Relaxed surfaces of GeNiCu2 (Pmmn)

Miller indices refer to the conventional cell with roughly a = 4.1 Å, b = 5.1 Å, c = 4.5 Å. A slab's termination, or an adsorbate's site, needn't be the most stable one. Unless it was free, the lattice is the bulk crystal's, which may come from another functional.

A (021) slab (16 Cu, 8 Ge and 8 Ni atoms), relaxed in RPBE:
32
Lattice="4.1933 0 0 0 10.7743 0 0 0 21.5885" pbc="T T F"
Cu 1.048 1.822 7.17
Ge 1.048 10.028 7.159
Cu 1.048 7.221 7.275
Ni 1.048 4.561 7.437
Ge 3.145 5.826 7.545
Cu 3.145 3.112 7.636
Cu 3.145 8.6 7.629
Ni 3.145 0.384 7.836
Ge 1.048 3.229 9.36
Ni 1.048 8.762 9.364
Cu 1.048 0.585 9.468
Cu 1.048 6.025 9.485
Ni 3.145 4.55 9.914
Cu 3.145 7.283 9.868
Cu 3.145 1.931 9.98
Ge 3.145 9.941 10.013
Cu 1.048 4.669 11.609
Ge 1.048 7.434 11.576
Ni 1.048 2.05 11.674
Cu 1.048 10.092 11.721
Cu 3.145 0.575 12.103
Cu 3.145 6.015 12.121
Ge 3.145 3.372 12.228
Ni 3.145 8.613 12.225
Ni 1.048 6.216 13.753
Ge 1.048 0.774 14.043
Cu 1.048 3.488 13.953
Cu 1.048 8.775 13.959
Ni 3.145 2.04 14.152
Cu 3.145 10.153 14.314
Cu 3.145 4.778 14.418
Ge 3.145 7.347 14.429

A (021) slab with H added as an adsorbate (32 Cu, 16 Ge, 1 H and 16 Ni atoms), relaxed in RPBE with the first 32 atoms held:
65
Lattice="8.3867 0 0 0 10.7743 0 0 0 21.5885" pbc="T T F"
Cu 1.048 1.822 5.92
Cu 5.242 1.822 5.92
Ge 1.048 10.028 5.909
Ge 5.242 10.028 5.909
Cu 1.048 7.221 6.025
Cu 5.242 7.221 6.025
Ni 1.048 4.561 6.187
Ni 5.242 4.561 6.187
Ge 3.145 5.826 6.295
Ge 7.338 5.826 6.295
Cu 3.145 3.112 6.386
Cu 7.338 3.112 6.386
Cu 3.145 8.6 6.379
Cu 7.338 8.6 6.379
Ni 3.145 0.384 6.586
Ni 7.338 0.384 6.586
Ge 1.048 3.229 8.11
Ge 5.242 3.229 8.11
Ni 1.048 8.762 8.114
Ni 5.242 8.762 8.114
Cu 1.048 0.585 8.218
Cu 5.242 0.585 8.218
Cu 1.048 6.025 8.235
Cu 5.242 6.025 8.235
Cu 3.145 7.283 8.618
Cu 7.338 7.283 8.618
Cu 3.145 1.931 8.73
Cu 7.338 1.931 8.73
Ni 3.145 4.55 8.664
Ni 7.338 4.55 8.664
Ge 3.145 9.941 8.763
Ge 7.338 9.941 8.763
Ge 1.058 7.435 10.319
Ge 5.266 7.436 10.322
Ni 5.233 2.053 10.419
Cu 1.053 4.668 10.377
Cu 5.254 4.681 10.352
Cu 1.043 10.09 10.448
Ni 1.063 2.057 10.452
Cu 5.269 10.102 10.47
Cu 3.153 0.558 10.841
Cu 7.349 0.609 10.893
Ge 7.339 3.343 10.921
Cu 3.164 6.024 10.862
Cu 7.36 5.998 10.894
Ge 3.149 3.388 10.979
Ni 3.168 8.611 10.97
Ni 7.359 8.608 10.989
Ni 5.289 6.223 12.502
Ni 1.095 6.26 12.497
Cu 1.112 3.506 12.742
Cu 5.266 3.498 12.659
Cu 1.092 8.809 12.701
Cu 5.298 8.781 12.696
Ge 1.105 0.736 12.763
Ge 5.306 0.8 12.817
Ni 3.2 2.017 12.866
Ni 7.419 2.091 12.96
Cu 3.221 10.15 13.064
Cu 7.379 10.167 13.074
Cu 3.2 4.812 13.164
Cu 7.377 4.786 13.199
Ge 7.385 7.343 13.187
Ge 3.195 7.373 13.172
H 8.102 3.317 13.858

A (021) slab with H added as an adsorbate (32 Cu, 16 Ge, 1 H and 16 Ni atoms), relaxed in RPBE with the first 32 atoms held:
65
Lattice="8.3867 0 0 0 10.7743 0 0 0 21.5885" pbc="T T F"
Cu 1.048 1.822 5.92
Cu 5.242 1.822 5.92
Ge 1.048 10.028 5.909
Ge 5.242 10.028 5.909
Cu 1.048 7.221 6.025
Cu 5.242 7.221 6.025
Ni 1.048 4.561 6.187
Ni 5.242 4.561 6.187
Ge 3.145 5.826 6.295
Ge 7.338 5.826 6.295
Cu 3.145 3.112 6.386
Cu 7.338 3.112 6.386
Cu 3.145 8.6 6.379
Cu 7.338 8.6 6.379
Ni 3.145 0.384 6.586
Ni 7.338 0.384 6.586
Ge 1.048 3.229 8.11
Ge 5.242 3.229 8.11
Ni 1.048 8.762 8.114
Ni 5.242 8.762 8.114
Cu 1.048 0.585 8.218
Cu 5.242 0.585 8.218
Cu 1.048 6.025 8.235
Cu 5.242 6.025 8.235
Cu 3.145 7.283 8.618
Cu 7.338 7.283 8.618
Cu 3.145 1.931 8.73
Cu 7.338 1.931 8.73
Ni 3.145 4.55 8.664
Ni 7.338 4.55 8.664
Ge 3.145 9.941 8.763
Ge 7.338 9.941 8.763
Cu 5.241 4.68 10.348
Ge 5.245 7.417 10.335
Ni 5.247 2.056 10.416
Cu 1.049 4.667 10.352
Ge 1.048 7.401 10.354
Ni 1.053 2.061 10.466
Cu 1.052 10.093 10.469
Cu 5.244 10.092 10.454
Cu 3.151 0.569 10.841
Cu 7.34 0.57 10.843
Cu 3.14 6.01 10.888
Cu 7.343 6.011 10.894
Ge 3.153 3.378 10.989
Ge 7.333 3.382 10.986
Ni 3.149 8.608 10.955
Ni 7.337 8.61 10.958
Ni 5.222 6.197 12.527
Ni 1.038 6.175 12.609
Cu 1.025 3.45 12.749
Cu 5.207 3.498 12.697
Cu 1.035 8.748 12.676
Cu 5.243 8.785 12.684
Ge 1.032 0.78 12.814
Ge 5.228 0.756 12.792
Ni 3.145 1.996 12.882
Ni 7.297 2.013 12.879
Cu 3.122 10.135 13.049
Cu 7.341 10.145 13.054
Cu 3.122 4.783 13.228
Cu 7.297 4.764 13.193
Ge 3.159 7.388 13.166
Ge 7.311 7.364 13.176
H 1.343 4.888 13.655

A (021) slab with H added as an adsorbate (32 Cu, 16 Ge, 1 H and 16 Ni atoms), relaxed in RPBE with the first 32 atoms held:
65
Lattice="8.3867 0 0 0 10.7743 0 0 0 21.5885" pbc="T T F"
Cu 1.048 1.822 5.92
Cu 5.242 1.822 5.92
Ge 1.048 10.028 5.909
Ge 5.242 10.028 5.909
Cu 1.048 7.221 6.025
Cu 5.242 7.221 6.025
Ni 1.048 4.561 6.187
Ni 5.242 4.561 6.187
Ge 3.145 5.826 6.295
Ge 7.338 5.826 6.295
Cu 3.145 3.112 6.386
Cu 7.338 3.112 6.386
Cu 3.145 8.6 6.379
Cu 7.338 8.6 6.379
Ni 3.145 0.384 6.586
Ni 7.338 0.384 6.586
Ge 1.048 3.229 8.11
Ge 5.242 3.229 8.11
Ni 1.048 8.762 8.114
Ni 5.242 8.762 8.114
Cu 1.048 0.585 8.218
Cu 5.242 0.585 8.218
Cu 1.048 6.025 8.235
Cu 5.242 6.025 8.235
Cu 3.145 7.283 8.618
Cu 7.338 7.283 8.618
Cu 3.145 1.931 8.73
Cu 7.338 1.931 8.73
Ni 3.145 4.55 8.664
Ni 7.338 4.55 8.664
Ge 3.145 9.941 8.763
Ge 7.338 9.941 8.763
Cu 1.048 4.657 10.347
Ge 1.048 7.434 10.31
Ge 5.242 7.443 10.314
Ni 1.048 2.049 10.437
Ni 5.242 2.053 10.386
Cu 5.242 4.658 10.365
Cu 1.048 10.068 10.4
Cu 5.242 10.127 10.485
Cu 3.141 0.6 10.895
Cu 7.342 0.6 10.895
Cu 3.142 6.01 10.859
Cu 7.342 6.01 10.859
Ge 3.153 3.344 11.014
Ge 7.331 3.344 11.014
Ni 3.147 8.614 10.976
Ni 7.336 8.614 10.976
Ni 5.242 6.234 12.48
Ni 1.048 6.27 12.482
Ge 1.048 0.557 12.678
Cu 5.242 3.441 12.706
Cu 1.048 3.692 12.693
Cu 1.048 8.787 12.704
Cu 5.242 8.771 12.67
Ge 5.242 0.902 12.827
Ni 2.966 2.055 12.998
Ni 7.518 2.055 12.998
Cu 3.215 10.154 13.09
Cu 7.268 10.154 13.09
Cu 3.201 4.83 13.173
Cu 7.282 4.83 13.173
Ge 3.148 7.367 13.178
Ge 7.335 7.367 13.178
H 1.048 2.493 13.76

A (021) slab with S added as an adsorbate (32 Cu, 16 Ge, 16 Ni and 1 S atoms), relaxed in RPBE with the first 32 atoms held:
65
Lattice="8.3867 0 0 0 10.7743 0 0 0 21.5885" pbc="T T F"
Cu 1.048 1.822 5.92
Cu 5.242 1.822 5.92
Ge 1.048 10.028 5.909
Ge 5.242 10.028 5.909
Cu 1.048 7.221 6.025
Cu 5.242 7.221 6.025
Ni 1.048 4.561 6.187
Ni 5.242 4.561 6.187
Ge 3.145 5.826 6.295
Ge 7.338 5.826 6.295
Cu 3.145 3.112 6.386
Cu 7.338 3.112 6.386
Cu 3.145 8.6 6.379
Cu 7.338 8.6 6.379
Ni 3.145 0.384 6.586
Ni 7.338 0.384 6.586
Ge 1.048 3.229 8.11
Ge 5.242 3.229 8.11
Ni 1.048 8.762 8.114
Ni 5.242 8.762 8.114
Cu 1.048 0.585 8.218
Cu 5.242 0.585 8.218
Cu 1.048 6.025 8.235
Cu 5.242 6.025 8.235
Cu 3.145 7.283 8.618
Cu 7.338 7.283 8.618
Cu 3.145 1.931 8.73
Cu 7.338 1.931 8.73
Ni 3.145 4.55 8.664
Ni 7.338 4.55 8.664
Ge 3.145 9.941 8.763
Ge 7.338 9.941 8.763
Ge 1.062 7.418 10.331
Ge 5.24 7.43 10.309
Cu 1.077 4.664 10.387
Cu 5.235 4.676 10.361
Cu 1.064 10.07 10.424
Cu 5.228 10.098 10.441
Ni 1.033 2.052 10.468
Ni 5.247 2.054 10.454
Cu 7.339 0.546 10.831
Cu 3.145 0.598 10.906
Cu 3.157 5.991 10.937
Cu 7.352 6.025 10.859
Ni 3.158 8.614 10.942
Ge 3.14 3.334 10.989
Ge 7.354 3.397 10.964
Ni 7.333 8.616 10.962
Ni 1.05 6.262 12.509
Ni 5.267 6.272 12.494
Ge 1.045 0.693 12.699
Cu 5.224 3.523 12.673
Cu 1.035 8.795 12.685
Cu 5.265 8.808 12.676
Ge 5.252 0.735 12.787
Ni 7.324 2.016 12.831
Cu 1.059 3.503 12.781
Ni 3.178 1.968 13.035
Cu 7.321 4.801 13.134
Cu 3.152 10.109 13.088
Cu 7.336 10.151 13.08
Ge 7.348 7.377 13.181
Ge 3.159 7.452 13.173
Cu 3.218 4.984 13.351
S 2.461 3.335 14.584

A (021) slab with S added as an adsorbate (32 Cu, 16 Ge, 16 Ni and 1 S atoms), relaxed in RPBE with the first 32 atoms held:
65
Lattice="8.3867 0 0 0 10.7743 0 0 0 21.5885" pbc="T T F"
Cu 1.048 1.822 5.92
Cu 5.242 1.822 5.92
Ge 1.048 10.028 5.909
Ge 5.242 10.028 5.909
Cu 1.048 7.221 6.025
Cu 5.242 7.221 6.025
Ni 1.048 4.561 6.187
Ni 5.242 4.561 6.187
Ge 3.145 5.826 6.295
Ge 7.338 5.826 6.295
Cu 3.145 3.112 6.386
Cu 7.338 3.112 6.386
Cu 3.145 8.6 6.379
Cu 7.338 8.6 6.379
Ni 3.145 0.384 6.586
Ni 7.338 0.384 6.586
Ge 1.048 3.229 8.11
Ge 5.242 3.229 8.11
Ni 1.048 8.762 8.114
Ni 5.242 8.762 8.114
Cu 1.048 0.585 8.218
Cu 5.242 0.585 8.218
Cu 1.048 6.025 8.235
Cu 5.242 6.025 8.235
Cu 3.145 7.283 8.618
Cu 7.338 7.283 8.618
Cu 3.145 1.931 8.73
Cu 7.338 1.931 8.73
Ni 3.145 4.55 8.664
Ni 7.338 4.55 8.664
Ge 3.145 9.941 8.763
Ge 7.338 9.941 8.763
Cu 5.242 4.702 10.339
Ge 1.048 7.4 10.348
Ge 5.242 7.42 10.337
Ni 5.242 2.069 10.401
Cu 1.048 4.684 10.388
Cu 1.048 10.101 10.435
Cu 5.242 10.108 10.445
Ni 1.048 2.081 10.464
Cu 3.147 0.573 10.844
Cu 7.337 0.573 10.844
Cu 3.151 6.015 10.93
Cu 7.333 6.015 10.93
Ni 3.142 8.624 10.937
Ni 7.342 8.624 10.937
Ge 3.169 3.382 10.973
Ge 7.314 3.382 10.973
Ni 5.242 6.188 12.562
Ni 1.048 6.298 12.638
Cu 1.048 3.31 12.697
Cu 5.242 3.538 12.666
Cu 1.048 8.82 12.657
Cu 5.242 8.817 12.652
Ge 1.048 0.715 12.775
Ge 5.242 0.744 12.8
Ni 3.194 1.988 12.876
Ni 7.29 1.988 12.876
Cu 3.147 10.146 13.07
Cu 7.336 10.146 13.07
Ge 3.203 7.431 13.168
Ge 7.28 7.431 13.168
Cu 3.125 4.773 13.284
Cu 7.358 4.773 13.284
S 1.048 4.814 14.357

A (021) slab with S added as an adsorbate (32 Cu, 16 Ge, 16 Ni and 1 S atoms), relaxed in RPBE with the first 32 atoms held:
65
Lattice="8.3867 0 0 0 10.7743 0 0 0 21.5885" pbc="T T F"
Cu 1.048 1.822 5.92
Cu 5.242 1.822 5.92
Ge 1.048 10.028 5.909
Ge 5.242 10.028 5.909
Cu 1.048 7.221 6.025
Cu 5.242 7.221 6.025
Ni 1.048 4.561 6.187
Ni 5.242 4.561 6.187
Ge 3.145 5.826 6.295
Ge 7.338 5.826 6.295
Cu 3.145 3.112 6.386
Cu 7.338 3.112 6.386
Cu 3.145 8.6 6.379
Cu 7.338 8.6 6.379
Ni 3.145 0.384 6.586
Ni 7.338 0.384 6.586
Ge 1.048 3.229 8.11
Ge 5.242 3.229 8.11
Ni 1.048 8.762 8.114
Ni 5.242 8.762 8.114
Cu 1.048 0.585 8.218
Cu 5.242 0.585 8.218
Cu 1.048 6.025 8.235
Cu 5.242 6.025 8.235
Cu 3.145 7.283 8.618
Cu 7.338 7.283 8.618
Cu 3.145 1.931 8.73
Cu 7.338 1.931 8.73
Ni 3.145 4.55 8.664
Ni 7.338 4.55 8.664
Ge 3.145 9.941 8.763
Ge 7.338 9.941 8.763
Ge 1.058 7.422 10.321
Ge 5.232 7.422 10.321
Cu 1.064 4.671 10.419
Cu 5.226 4.671 10.419
Cu 1.042 10.082 10.425
Cu 5.248 10.082 10.425
Ni 1.044 2.063 10.494
Ni 5.246 2.063 10.494
Cu 3.145 0.556 10.848
Cu 7.338 0.564 10.839
Ge 7.338 3.394 10.939
Cu 7.338 6.033 10.857
Ni 3.145 8.62 10.909
Ge 3.145 3.344 10.957
Cu 3.145 6.001 10.954
Ni 7.338 8.621 10.969
Ni 1.013 6.29 12.513
Ni 5.277 6.29 12.513
Ge 1.022 0.726 12.731
Ge 5.268 0.726 12.731
Cu 1 8.825 12.678
Cu 5.29 8.825 12.678
Ni 7.338 2.087 12.828
Ni 3.145 1.868 12.914
Cu 1.2 3.545 12.872
Cu 5.09 3.545 12.872
Cu 7.338 4.743 13.093
Cu 3.145 10.101 13.069
Cu 7.338 10.188 13.094
Ge 7.338 7.372 13.195
Ge 3.145 7.578 13.162
Cu 3.145 5.225 13.445
S 3.145 3.333 14.495

A (021) slab (32 Cu, 16 Ge and 16 Ni atoms), relaxed in RPBE with the first 32 atoms held:
64
Lattice="8.3867 0 0 0 10.7743 0 0 0 21.5885" pbc="T T F"
Cu 1.048 1.822 5.92
Cu 5.242 1.822 5.92
Ge 1.048 10.028 5.909
Ge 5.242 10.028 5.909
Cu 1.048 7.221 6.025
Cu 5.242 7.221 6.025
Ni 1.048 4.561 6.187
Ni 5.242 4.561 6.187
Ge 3.145 5.826 6.295
Ge 7.338 5.826 6.295
Cu 3.145 3.112 6.386
Cu 7.338 3.112 6.386
Cu 3.145 8.6 6.379
Cu 7.338 8.6 6.379
Ni 3.145 0.384 6.586
Ni 7.338 0.384 6.586
Ge 1.048 3.229 8.11
Ge 5.242 3.229 8.11
Ni 1.048 8.762 8.114
Ni 5.242 8.762 8.114
Cu 1.048 0.585 8.218
Cu 5.242 0.585 8.218
Cu 1.048 6.025 8.235
Cu 5.242 6.025 8.235
Cu 3.145 7.283 8.618
Cu 7.338 7.283 8.618
Cu 3.145 1.931 8.73
Cu 7.338 1.931 8.73
Ni 3.145 4.55 8.664
Ni 7.338 4.55 8.664
Ge 3.145 9.941 8.763
Ge 7.338 9.941 8.763
Ge 1.049 7.433 10.329
Ge 5.241 7.433 10.329
Ni 1.047 2.056 10.42
Ni 5.243 2.053 10.423
Cu 1.053 4.674 10.356
Cu 5.239 4.673 10.354
Cu 1.049 10.094 10.465
Cu 5.239 10.095 10.467
Cu 3.143 0.579 10.859
Cu 7.339 0.574 10.857
Cu 3.146 6.016 10.877
Cu 7.34 6.014 10.87
Ge 3.145 3.374 10.984
Ge 7.339 3.375 10.981
Ni 3.145 8.61 10.977
Ni 7.337 8.607 10.982
Ni 1.046 6.221 12.506
Ni 5.245 6.219 12.506
Cu 1.05 3.487 12.7
Cu 5.238 3.489 12.696
Cu 1.047 8.785 12.703
Cu 5.241 8.783 12.701
Ge 1.046 0.775 12.809
Ge 5.24 0.785 12.808
Ni 3.142 2.042 12.906
Ni 7.338 2.039 12.898
Cu 3.146 10.153 13.071
Cu 7.335 10.156 13.074
Cu 3.146 4.784 13.187
Cu 7.338 4.782 13.174
Ge 3.145 7.348 13.184
Ge 7.339 7.355 13.186
